Relaxed surfaces of RbN6Hf2Sc3 (P63/mmc)

Miller indices refer to the conventional cell with roughly a = 3.2 Å, c = 34.3 Å. A slab's termination, or an adsorbate's site, needn't be the most stable one. Unless it was free, the lattice is the bulk crystal's, which may come from another functional.

A (0001) slab (8 Hf, 24 N, 4 Rb and 12 Sc atoms), relaxed in r2SCAN:
48
Lattice="3.2285 0 0 0 5.592 0 0 0 50.1285" pbc="T T F"
Rb 0 5.523 8.185
N 1.614 0.91 10.236
N 0 3.756 10.281
Hf 0 1.881 11.169
Hf 1.614 4.651 11.25
N 1.614 2.794 12.644
N 0 0.007 12.667
Sc 1.614 0.939 13.909
Sc 0 3.727 13.925
N 0 1.871 15.223
N 1.614 4.659 15.222
Sc 0 0.004 16.501
Sc 1.614 2.798 16.503
N 1.614 0.934 17.799
N 0 3.731 17.801
Sc 0 1.867 19.087
Sc 1.614 4.663 19.086
N 0 0.003 20.369
N 1.614 2.798 20.368
Hf 1.614 0.935 21.795
Hf 0 3.731 21.795
N 0 1.867 22.771
N 1.614 4.663 22.771
Rb 0 0.003 25.064
Rb 1.614 2.799 25.064
N 0 1.867 27.358
N 1.614 4.663 27.357
Hf 1.614 0.935 28.333
Hf 0 3.731 28.333
N 0 0.002 29.76
N 1.614 2.799 29.76
Sc 0 1.867 31.042
Sc 1.614 4.663 31.041
N 1.614 0.935 32.327
N 0 3.73 32.33
Sc 0 0.002 33.625
Sc 1.614 2.8 33.628
N 0 1.863 34.906
N 1.614 4.667 34.905
Sc 1.614 0.931 36.203
Sc 0 3.735 36.219
N 1.614 2.803 37.461
N 0 5.59 37.485
Hf 0 1.855 38.879
Hf 1.614 4.677 38.959
N 1.614 0.96 39.848
N 0 3.706 39.892
Rb 1.614 2.727 41.944

A (10-10) slab (16 Hf, 48 N, 8 Rb and 24 Sc atoms), relaxed in r2SCAN with the first 32 atoms held:
96
Lattice="3.2285 0 0 0 34.2285 0 0 0 26.152" pbc="T T F"
Sc 0 2.583 11.678
N 0 6.264 11.678
N 0 10.85 11.678
Sc 0 14.532 11.678
N 0 18.404 11.678
Hf 0 22.404 11.678
Hf 0 28.939 11.678
N 0 32.938 11.678
N 1.614 1.29 12.61
Hf 1.614 5.29 12.61
Hf 1.614 11.825 12.61
N 1.614 15.824 12.61
Sc 1.614 19.697 12.61
N 1.614 23.378 12.61
N 1.614 27.965 12.61
Sc 1.614 31.646 12.61
Sc 0 0 13.542
N 0 3.861 13.542
Rb 0 8.557 13.542
N 0 13.254 13.542
Sc 0 17.114 13.542
N 0 20.975 13.542
Rb 0 25.671 13.542
N 0 30.368 13.542
Sc 1.614 2.583 14.474
N 1.614 6.264 14.474
N 1.614 10.85 14.474
Sc 1.614 14.532 14.474
N 1.614 18.404 14.474
Hf 1.614 22.404 14.474
Hf 1.614 28.939 14.474
N 1.614 32.938 14.474
Rb 0 8.557 7.452
Rb 0 25.671 7.868
N 0 3.788 8.335
N 0 13.326 8.335
Sc 0 17.122 8.272
N 0 21.081 8.251
N 0 30.262 8.251
Sc 0 34.221 8.272
N 1.614 6.519 8.923
N 1.614 10.595 8.923
N 1.614 18.19 8.883
N 1.614 33.153 8.883
Sc 1.614 2.862 9.042
Sc 1.614 14.252 9.042
Hf 1.614 22.167 8.953
Hf 1.614 29.176 8.953
Hf 0 5.483 9.618
Hf 0 11.632 9.618
Sc 0 19.701 9.712
Sc 0 31.642 9.712
N 0 1.225 9.838
N 0 15.889 9.838
N 0 23.46 9.797
N 0 27.882 9.797
Rb 1.614 8.557 10.714
N 1.614 20.976 10.718
N 1.614 30.366 10.718
Sc 1.614 0.016 10.841
Sc 1.614 17.099 10.841
Rb 1.614 25.671 10.769
N 1.614 3.827 10.902
N 1.614 13.287 10.902
Hf 0 5.259 15.278
Hf 0 11.856 15.278
Sc 0 19.668 15.317
Sc 0 31.675 15.317
N 0 1.299 15.368
N 0 15.815 15.368
N 0 23.399 15.55
N 0 27.944 15.55
N 1.614 20.914 16.114
N 1.614 30.429 16.114
N 1.614 3.992 16.395
N 1.614 13.122 16.395
Sc 1.614 17.132 16.417
Sc 1.614 34.211 16.417
Rb 1.614 8.557 16.764
Rb 1.614 25.671 16.856
Hf 0 22.145 17.239
Hf 0 29.197 17.239
Sc 0 2.316 17.323
Sc 0 14.798 17.323
N 0 18.68 17.268
N 0 32.663 17.268
N 0 6.212 17.444
N 0 10.902 17.444
N 1.614 1.322 17.875
N 1.614 15.792 17.875
Hf 1.614 5.169 17.975
Hf 1.614 11.945 17.975
Sc 1.614 19.712 18.019
Sc 1.614 31.631 18.019
N 1.614 21.813 18.474
N 1.614 29.53 18.474

A (10-11) slab (16 Hf, 48 N, 8 Rb and 24 Sc atoms), relaxed in r2SCAN with the first 37 atoms held:
96
Lattice="3.2285 0 0 1.6143 34.3425 0 0 0 26.908" pbc="T T F"
Sc 1.614 2.043 11.378
Sc 3.229 16.602 11.632
N 1.614 27.492 11.586
N 1.614 5.712 11.677
N 3.229 20.45 11.946
Sc 1.614 31.161 11.886
N 1.614 10.283 12.051
N 3.229 0.679 12.201
Rb 3.229 25.131 12.328
Sc 1.614 13.952 12.35
Hf 3.229 4.665 12.527
N 1.614 17.812 12.666
N 3.229 29.812 12.711
Hf 1.614 21.798 12.991
Sc 3.229 33.66 13.025
Hf 3.229 11.178 13.059
N 1.614 3.165 13.339
N 3.229 15.165 13.385
Hf 1.614 28.312 13.523
Rb 1.614 7.846 13.722
Sc 3.229 19.024 13.7
N 1.614 32.298 13.849
N 3.229 22.694 14
N 1.614 12.527 14.104
Sc 3.229 1.815 14.164
Sc 1.614 16.375 14.419
N 3.229 27.265 14.373
N 3.229 5.484 14.464
N 1.614 20.222 14.733
Sc 3.229 30.934 14.673
N 3.229 10.055 14.837
N 1.614 0.451 14.988
Sc 3.229 13.725 15.137
Rb 1.614 24.903 15.115
Hf 1.614 4.437 15.314
N 3.229 17.584 15.452
N 1.614 29.584 15.498
Rb 1.614 8.379 7.685
Sc 3.229 20.785 7.901
Rb 1.614 24.864 8.046
Hf 1.614 28.701 8.172
N 3.229 22.677 8.279
N 1.614 32.636 8.603
N 3.229 27.644 8.651
Sc 3.229 2.153 8.821
N 3.229 5.939 8.87
N 1.614 13.017 8.898
Sc 3.229 31.575 9.036
Sc 1.614 16.934 9.111
N 1.614 20.55 9.208
N 3.229 10.247 9.286
N 1.614 1.097 9.416
Sc 3.229 13.918 9.646
Hf 1.614 5.074 9.736
N 1.614 29.846 9.792
N 3.229 17.912 9.872
Hf 1.614 11.258 10.076
Hf 3.229 22.143 10.245
Sc 1.614 33.813 10.185
N 3.229 3.369 10.452
N 1.614 15.509 10.534
Hf 3.229 28.487 10.826
Rb 3.229 8.123 10.896
Sc 1.614 19.327 10.893
N 3.229 32.488 11.091
N 1.614 22.975 11.235
N 3.229 12.783 11.418
Hf 3.229 21.551 15.702
Sc 1.614 33.426 15.731
Hf 1.614 10.984 15.786
N 3.229 2.912 16.14
N 1.614 14.874 16.167
Hf 3.229 27.976 16.426
Sc 1.614 18.656 16.56
N 3.229 32.132 16.621
N 3.229 12.252 16.721
N 1.614 22.386 16.817
Sc 1.614 1.594 17.034
Rb 3.229 7.612 17.112
N 1.614 5.241 17.23
Sc 3.229 16.255 17.183
N 1.614 26.961 17.157
Sc 1.614 30.461 17.375
N 3.229 20.188 17.655
N 0 0.004 17.753
N 1.614 10.115 17.875
Sc 1.614 13.582 17.949
N 1.614 17.236 17.889
Hf 3.229 3.991 18.018
N 3.229 29.466 18.077
Hf 1.614 21.21 18.337
Sc 3.229 33.247 18.287
Hf 3.229 11.139 18.522
N 1.614 2.827 18.619
N 3.229 13.063 19.135
Rb 3.229 27.07 19.486

A (10-13) slab (16 Hf, 48 N, 8 Rb and 24 Sc atoms), relaxed in r2SCAN with the first 39 atoms held:
96
Lattice="3.2285 0 0 1.6143 35.2413 0 0 0 27.4016" pbc="T T F"
N 3.229 32.435 11.583
Rb 3.229 24.934 11.664
N 3.229 9.651 11.757
Hf 1.614 21.538 11.792
N 3.229 2.419 11.904
Sc 3.229 18.687 12.052
Sc 1.614 30.958 12.181
Sc 1.614 15.957 12.343
Sc 1.614 0.956 12.505
Sc 3.229 13.227 12.633
N 3.229 29.495 12.782
Hf 1.614 10.376 12.894
N 3.229 22.263 12.929
Rb 3.229 6.98 13.022
N 1.614 34.72 13.103
N 1.614 19.707 13.262
Hf 1.614 27.885 13.347
N 1.614 4.531 13.381
N 3.229 16.988 13.555
Sc 3.229 33.245 13.701
N 1.614 14.26 13.846
N 3.229 26.717 14.02
Hf 3.229 3.363 14.055
N 3.229 11.542 14.14
N 1.614 31.77 14.299
Rb 1.614 24.268 14.38
N 1.614 8.986 14.473
Hf 3.229 20.873 14.507
N 1.614 1.753 14.62
Sc 1.614 18.022 14.768
Sc 3.229 30.293 14.897
Sc 3.229 15.291 15.059
Sc 3.229 0.29 15.221
Sc 1.614 12.561 15.349
N 1.614 28.83 15.498
Hf 3.229 9.71 15.61
N 1.614 21.597 15.644
Rb 1.614 6.315 15.738
N 3.229 34.054 15.818
N 1.614 5.387 7.769
Rb 1.614 25.681 8.019
Hf 3.229 4.552 8.533
N 3.229 18.141 8.451
Sc 3.229 34.327 8.513
N 1.614 33.092 8.907
N 1.614 10.297 9.094
N 3.229 12.899 9.138
Sc 1.614 19.106 9.072
Hf 3.229 22.188 9.205
N 1.614 2.924 9.333
Rb 1.614 7.703 9.377
Sc 3.229 31.582 9.617
Sc 3.229 16.702 9.795
Sc 3.229 1.736 9.898
Sc 1.614 13.658 9.998
N 1.614 23.063 10.038
Hf 3.229 11.024 10.066
N 1.614 30.201 10.101
N 1.614 0.031 10.327
N 3.229 20.596 10.392
N 3.229 5.19 10.564
N 1.614 17.68 10.841
Hf 3.229 28.69 10.786
Sc 1.614 33.92 11.092
N 3.229 15.021 11.153
N 1.614 27.45 11.165
Hf 1.614 4.113 11.286
N 1.614 12.217 11.582
N 3.229 19.041 15.815
N 3.229 3.908 16.118
N 1.614 16.236 16.244
Hf 3.229 27.212 16.167
Hf 1.614 2.54 16.618
N 3.229 13.575 16.556
Sc 1.614 32.572 16.554
N 3.229 31.056 16.84
N 1.614 26.101 16.878
N 1.614 10.664 16.998
N 3.229 1.256 17.194
Hf 1.614 20.255 17.344
N 3.229 8.201 17.37
Sc 3.229 17.606 17.402
Sc 1.614 29.692 17.495
Sc 1.614 14.552 17.603
Sc 3.229 34.805 17.92
Rb 3.229 23.632 18.112
N 3.229 28.346 18.067
Hf 1.614 9.08 18.2
Sc 3.229 12.148 18.337
N 1.614 18.365 18.258
N 3.229 20.999 18.298
N 1.614 33.701 18.266
N 1.614 13.119 18.949
Hf 1.614 26.819 18.87
Rb 3.229 5.453 19.098
N 3.229 25.969 19.671

A (10-13) slab (16 Hf, 48 N, 8 Rb and 24 Sc atoms), relaxed in r2SCAN with the first 39 atoms held:
96
Lattice="3.2285 0 0 1.6143 35.2413 0 0 0 27.4016" pbc="T T F"
N 3.229 32.435 11.583
Rb 3.229 24.934 11.664
N 3.229 9.651 11.757
Hf 1.614 21.538 11.792
N 3.229 2.419 11.904
Sc 3.229 18.687 12.052
Sc 1.614 30.958 12.181
Sc 1.614 15.957 12.343
Sc 1.614 0.956 12.505
Sc 3.229 13.227 12.633
N 3.229 29.495 12.782
Hf 1.614 10.376 12.894
N 3.229 22.263 12.929
Rb 3.229 6.98 13.022
N 1.614 34.72 13.103
N 1.614 19.707 13.262
Hf 1.614 27.885 13.347
N 1.614 4.531 13.381
N 3.229 16.988 13.555
Sc 3.229 33.245 13.701
N 1.614 14.26 13.846
N 3.229 26.717 14.02
Hf 3.229 3.363 14.055
N 3.229 11.542 14.14
N 1.614 31.77 14.299
Rb 1.614 24.268 14.38
N 1.614 8.986 14.473
Hf 3.229 20.873 14.507
N 1.614 1.753 14.62
Sc 1.614 18.022 14.768
Sc 3.229 30.293 14.897
Sc 3.229 15.291 15.059
Sc 3.229 0.29 15.221
Sc 1.614 12.561 15.349
N 1.614 28.83 15.498
Hf 3.229 9.71 15.61
N 1.614 21.597 15.644
Rb 1.614 6.315 15.738
N 3.229 34.054 15.818
N 1.614 5.392 7.782
Rb 1.614 25.696 8.061
Hf 3.229 4.56 8.532
N 3.229 18.141 8.452
Sc 3.229 34.329 8.511
N 1.614 33.089 8.913
N 1.614 10.288 9.105
N 3.229 12.918 9.136
Sc 1.614 19.105 9.077
Hf 3.229 22.158 9.196
N 1.614 2.929 9.34
Rb 1.614 7.689 9.448
Sc 3.229 31.583 9.616
Sc 3.229 16.699 9.793
Sc 3.229 1.733 9.89
Hf 3.229 11.006 10.042
Sc 1.614 13.66 10.008
N 1.614 23.049 10.026
N 1.614 30.198 10.107
N 1.614 0.032 10.332
N 3.229 20.584 10.407
N 3.229 5.193 10.566
N 1.614 17.675 10.842
Hf 3.229 28.688 10.783
Sc 1.614 33.921 11.088
N 3.229 15.019 11.159
N 1.614 27.447 11.171
Hf 1.614 4.109 11.282
N 1.614 12.216 11.588
N 3.229 19.038 15.812
N 3.229 3.915 16.132
N 1.614 16.234 16.245
Hf 3.229 27.213 16.164
Hf 1.614 2.535 16.614
N 3.229 13.575 16.558
Sc 1.614 32.577 16.554
N 3.229 31.054 16.845
N 1.614 26.102 16.877
N 1.614 10.666 16.994
N 3.229 1.258 17.197
N 3.229 8.203 17.394
Sc 3.229 17.605 17.395
Hf 1.614 20.272 17.364
Sc 1.614 29.696 17.495
Sc 1.614 14.554 17.608
Sc 3.229 34.804 17.923
Rb 3.229 23.643 18.052
N 3.229 28.349 18.067
Hf 1.614 9.097 18.212
Sc 3.229 12.148 18.322
N 1.614 18.353 18.264
N 3.229 21.004 18.29
N 1.614 33.702 18.267
N 1.614 13.111 18.947
Hf 1.614 26.816 18.873
Rb 3.229 5.409 18.99
N 3.229 25.966 19.659

A (10-12) slab (16 Hf, 48 N, 8 Rb and 24 Sc atoms), relaxed in r2SCAN with the first 36 atoms held:
96
Lattice="3.2285 0 0 0 34.6823 0 0 0 27.118" pbc="T T F"
N 1.614 32.357 11.511
N 0 27.298 11.629
Hf 1.614 10.919 11.786
N 0 17.562 11.927
Sc 1.614 1.497 12.136
Rb 0 7.544 12.179
Rb 1.614 24.885 12.179
Sc 0 30.931 12.223
N 1.614 14.866 12.431
Hf 0 21.51 12.572
N 1.614 5.13 12.729
N 0 0.071 12.847
N 0 12.179 12.937
N 1.614 29.52 12.937
Sc 1.614 18.688 13.056
Hf 0 4.018 13.492
N 1.614 9.656 13.469
Sc 0 15.989 13.559
N 1.614 22.321 13.649
Hf 0 27.959 13.626
Sc 1.614 33.33 13.559
Sc 1.614 13.29 14.062
N 1.614 2.458 14.181
N 0 19.799 14.181
N 0 31.906 14.271
N 1.614 26.847 14.389
Hf 0 10.468 14.546
N 1.614 17.112 14.687
Sc 0 1.046 14.895
Rb 1.614 7.093 14.939
Rb 0 24.434 14.939
Sc 1.614 30.48 14.982
N 0 14.415 15.191
Hf 1.614 21.059 15.332
N 0 4.679 15.489
N 1.614 34.303 15.607
N 1.614 10.651 7.964
Sc 0 16.929 8.267
Hf 0 28.862 8.348
Rb 1.614 7.549 8.433
N 1.614 27.73 8.707
Sc 1.614 14.134 8.787
N 1.614 3.203 9.041
Hf 0 11.145 8.987
N 0 20.734 8.964
Rb 0 25.319 9.042
N 0 32.647 9.007
N 1.614 17.763 9.151
Sc 0 2.01 9.516
Sc 1.614 31.637 9.454
N 0 15.235 9.569
Hf 1.614 21.718 9.842
N 0 5.743 10.032
N 0 29.803 10.078
N 1.614 0.606 10.248
N 1.614 12.706 10.161
Sc 0 19.185 10.202
Hf 1.614 4.573 10.61
N 0 10.119 10.732
Sc 0 33.866 10.684
Sc 1.614 16.471 10.936
N 0 22.821 10.877
Hf 1.614 28.415 10.999
Sc 0 13.688 11.403
N 1.614 20.234 11.376
N 0 2.905 11.571
N 1.614 11.619 15.634
N 0 29.16 15.552
Sc 0 18.211 15.745
Hf 1.614 3.578 16.109
Sc 0 32.816 16.209
N 0 9.088 16.251
Sc 1.614 15.483 16.402
N 0 21.826 16.521
Hf 1.614 27.27 16.554
N 1.614 19.312 16.719
N 0 2.008 17.046
Sc 0 12.93 17.083
N 0 26.132 17.06
N 1.614 31.579 17.063
Hf 1.614 10.236 17.207
N 0 16.929 17.495
Sc 1.614 0.5 17.556
Sc 0 29.762 17.59
N 1.614 13.979 17.655
Hf 0 20.376 18.022
N 1.614 28.736 18.085
Rb 0 6.676 18.151
N 0 11.026 18.218
N 0 33.774 18.312
N 1.614 4.184 18.357
Sc 1.614 17.819 18.394
Rb 1.614 24.196 18.357
Hf 0 3.06 18.797
Sc 1.614 32.544 18.794
N 1.614 19.833 19.181
